Relaxed point defects in HgTiO3 (P-1)

Each is one defect in a periodic cell, named by the atoms that it adds and removes. Nearby atoms may have rearranged, and its site needn't be the most stable one. Unless it was free, the lattice is the bulk crystal's, which may come from another functional.

One O vacancy (Hg12O35Ti12, charge +2), loosely relaxed in r2SCAN:
59
Lattice="-3.6166 6.3451 -6.336 4.0623 -7.879 -4.2273 -6.7741 -5.9685 5.0158" pbc="T T T"
Hg -0.258 -1.418 -8.31
O -1.891 -0.222 -6.612
O -1.973 -5.853 -6.384
O -1.701 -3.07 -6.282
Ti -3.584 0.145 -5.973
Ti -3.697 3.262 -5.98
O -4.837 -5.043 -5.892
O 0.703 -4.914 -5.942
Ti -3.483 -6.143 -5.332
Ti -0.929 -4.551 -5.21
Ti -1.236 -1.43 -5.203
O -3.161 1.738 -4.89
O -2.703 4.532 -4.949
O -5.921 -2.769 -4.793
O -5.389 0.038 -4.834
Ti 1.371 -6.288 -4.621
O -2.911 -1.11 -4.535
O -0.546 -2.987 -4.186
O -0.195 -0.197 -4.17
O -3.201 -7.585 -4.117
O -2.794 -4.796 -4.101
O -0.285 -5.878 -3.912
O 2.063 -7.774 -3.534
O 2.451 -5.012 -3.479
Hg -4.211 -2.911 -3.534
Hg -1.597 1.772 -3.53
Hg -7.284 -4.479 -2.751
Hg -4.647 -0.042 -2.828
Hg -1.682 -7.602 -2.681
Hg 0.95 -2.949 -2.746
Hg -4.808 -9.193 -2.103
Hg -2.063 -4.718 -2.107
O -8.682 -2.604 -2.086
O -8.257 0.226 -2.087
O -6.005 -1.656 -1.682
Hg 0.545 -9.438 -1.462
O -6.19 -7.295 -1.394
O -5.735 -4.485 -1.382
O -3.531 -2.756 -1.419
O -3.122 0.033 -1.412
O -0.806 -1.868 -1.071
Ti -7.694 -1.327 -0.993
O -3.48 -6.339 -0.948
O -3.153 -9.157 -0.774
O -3.643 -12.002 -0.712
O -0.981 -7.482 -0.665
O -0.54 -4.69 -0.715
Ti -2.474 -1.534 -0.396
Ti -5.163 -6.008 -0.282
Ti -5.309 -2.891 -0.292
Ti -2.845 -10.587 0.367
Ti -2.779 -7.571 0.436
O -6.987 -2.516 0.399
O -4.793 -4.431 0.837
O -4.276 -1.642 0.822
O -1.77 -2.7 1.044
O -4.483 -7.277 1.08
Hg -3.043 -4.392 2.007
Hg -6.209 -6.018 2.872

One O vacancy (Hg12O35Ti12), loosely relaxed in r2SCAN:
59
Lattice="-3.6166 6.3451 -6.336 4.0623 -7.879 -4.2273 -6.7741 -5.9685 5.0158" pbc="T T T"
Hg -2.945 -3.007 -7.836
O -1.898 -0.262 -6.628
O -2 -5.859 -6.354
O -4.752 -4.923 -6.217
O -1.704 -3.089 -6.229
O 0.623 -4.917 -5.956
Ti -3.58 0.108 -5.963
Ti -3.687 3.241 -6.009
Ti -3.577 -6.099 -5.369
Ti -0.971 -4.594 -5.167
Ti -1.209 -1.454 -5.212
O -2.616 4.444 -4.99
O -3.141 1.71 -4.905
O -5.891 -2.808 -4.828
O -5.408 0.039 -4.827
O -2.951 -1.125 -4.567
Ti 1.376 -6.331 -4.495
O -3.075 -7.627 -4.223
O -2.908 -4.843 -4.078
O -0.652 -3.017 -4.095
O -0.271 -0.16 -4.113
Hg -6.072 -6.832 -3.976
O -0.321 -5.881 -3.868
O 2.384 -4.908 -3.567
O 1.924 -7.762 -3.453
Hg -4.245 -2.888 -3.474
Hg -1.618 1.85 -3.489
Hg 0.959 -2.99 -2.772
Hg -4.631 0 -2.837
Hg -7.362 -4.669 -2.723
Hg -1.768 -7.646 -2.631
Hg -5.2 -9.093 -2.052
Hg -2.125 -4.733 -2.07
O -8.629 -2.672 -2.119
O -8.252 0.199 -2.092
O -5.96 -1.73 -1.712
O -5.678 -4.523 -1.353
O -3.499 -2.775 -1.389
O -3.104 0.034 -1.447
O -6.212 -7.336 -1.13
O -0.791 -1.809 -1.002
Ti -7.638 -1.377 -1.011
O -3.51 -6.34 -0.892
O -3.265 -9.153 -0.793
O -3.684 -12.053 -0.666
O -1.008 -7.494 -0.67
O -0.52 -4.706 -0.743
Ti -5.269 -2.944 -0.277
Ti -2.484 -1.454 -0.331
Ti -5.219 -6.02 -0.223
Ti -2.841 -10.563 0.291
O -6.945 -2.532 0.402
Ti -2.816 -7.584 0.456
O -4.231 -1.663 0.821
O -4.87 -4.426 0.953
O -1.745 -2.765 1.046
O -4.461 -7.269 1.181
Hg -3.055 -4.372 2.016
Hg -6.247 -6.03 2.907

One O vacancy (Hg12O35Ti12, charge +1, atomic moments summing to 0.8 μB), loosely relaxed in r2SCAN:
59
Lattice="-3.6166 6.3451 -6.336 4.0623 -7.879 -4.2273 -6.7741 -5.9685 5.0158" pbc="T T T"
Hg -2.939 -3.003 -7.852
O -1.884 -0.258 -6.668
O -2.007 -5.869 -6.363
O -1.68 -3.094 -6.259
O -4.822 -4.994 -6.014
Ti -3.553 0.111 -5.984
Ti -3.701 3.232 -6.001
O 0.638 -4.95 -5.947
Ti -3.53 -6.125 -5.338
Ti -1.182 -1.448 -5.262
Ti -0.965 -4.58 -5.169
O -3.122 1.72 -4.915
O -2.695 4.504 -4.949
O -5.914 -2.777 -4.8
O -5.391 0.056 -4.832
O -2.907 -1.12 -4.589
Ti 1.357 -6.332 -4.537
O -0.574 -3.006 -4.15
O -3.187 -7.601 -4.137
O -2.86 -4.815 -4.081
O -0.234 -0.177 -4.145
Hg -6.334 -7.13 -3.884
O -0.32 -5.895 -3.879
O 1.963 -7.77 -3.457
O 2.4 -4.946 -3.517
Hg -4.228 -2.876 -3.504
Hg -1.606 1.817 -3.496
Hg -4.61 0.002 -2.857
Hg -7.292 -4.654 -2.756
Hg 0.96 -2.971 -2.738
Hg -1.756 -7.643 -2.639
Hg -2.103 -4.729 -2.08
O -8.646 -2.648 -2.084
Hg -5.07 -9.163 -1.978
O -8.327 0.215 -2.036
O -5.981 -1.649 -1.678
O -5.702 -4.487 -1.37
O -3.519 -2.759 -1.406
O -3.113 0.029 -1.437
O -6.196 -7.288 -1.259
O -0.794 -1.827 -1.021
Ti -7.666 -1.367 -0.997
O -3.493 -6.324 -0.905
O -3.208 -9.144 -0.784
O -3.69 -12.023 -0.668
O -0.991 -7.489 -0.666
O -0.523 -4.7 -0.74
Ti -2.482 -1.49 -0.363
Ti -5.204 -6.014 -0.252
Ti -5.29 -2.907 -0.278
Ti -2.86 -10.561 0.339
O -6.979 -2.521 0.404
Ti -2.794 -7.561 0.454
O -4.25 -1.64 0.818
O -4.861 -4.409 0.913
O -1.77 -2.765 1.028
O -4.468 -7.26 1.142
Hg -3.067 -4.382 2.012
Hg -6.224 -6.021 2.865
